Relaxed structures from a DFT study of a free-standing (011) film of 8 cation layers cut from polar orthorhombic (Pca21) ZrO2; polar axis c, with 1 × (O added as a peroxide) on each face per 38 Å² cell, faces named by its polarization as cut

They can include metastable forms, forms that only their symmetry keeps from distorting, and reference structures, such as a clean host or a free molecule. Many lattices were held, and may come from another functional. Learned potentials proposed many of the starting structures, and made any amorphous part.

A film (34 O and 16 Zr atoms), relaxed in r2SCAN+rVV10:
50
Lattice="5.2732 0 0 0 7.1749 0 0 0 27.7" pbc="T T F"
O 4.788 4.432 6.978
O 4.787 5.9 6.976
O 2.449 1.576 7.302
O 5.23 1.578 7.426
O 2.096 5.165 7.431
Zr 1.282 3.273 7.703
Zr 1.282 7.057 7.702
Zr 3.816 5.165 8.809
Zr 3.866 1.576 8.905
O 2.766 3.353 9.124
O 2.765 6.975 9.125
O 0.046 3.423 9.295
O 0.044 6.904 9.294
O 4.251 1.578 11.016
O 4.215 5.163 10.974
O 1.515 1.576 11.13
O 1.505 5.162 11.16
Zr 0.474 3.376 11.363
Zr 0.472 6.949 11.363
Zr 3.007 5.165 12.638
Zr 2.993 1.574 12.65
O 1.956 3.365 12.877
O 1.954 6.961 12.874
O 4.49 3.381 12.97
O 4.489 6.943 12.966
O 3.5 1.562 14.73
O 3.501 5.175 14.734
O 0.76 1.577 14.823
O 0.762 5.157 14.826
Zr 4.996 3.369 15.05
Zr 4.982 6.952 15.061
Zr 2.243 1.567 16.337
Zr 2.244 5.168 16.336
O 1.211 6.955 16.54
O 1.202 3.367 16.569
O 3.738 3.365 16.684
O 3.775 6.955 16.726
O 2.67 1.52 18.405
O 2.671 5.214 18.406
O 5.223 1.589 18.576
O 5.224 5.142 18.575
Zr 4.123 3.366 18.795
Zr 4.172 6.953 18.891
Zr 1.433 1.67 19.997
Zr 1.434 5.061 19.998
O 2.759 3.365 20.273
O 0.62 6.953 20.269
O 0.267 3.366 20.398
O 3.201 0.511 20.722
O 3.201 6.218 20.724
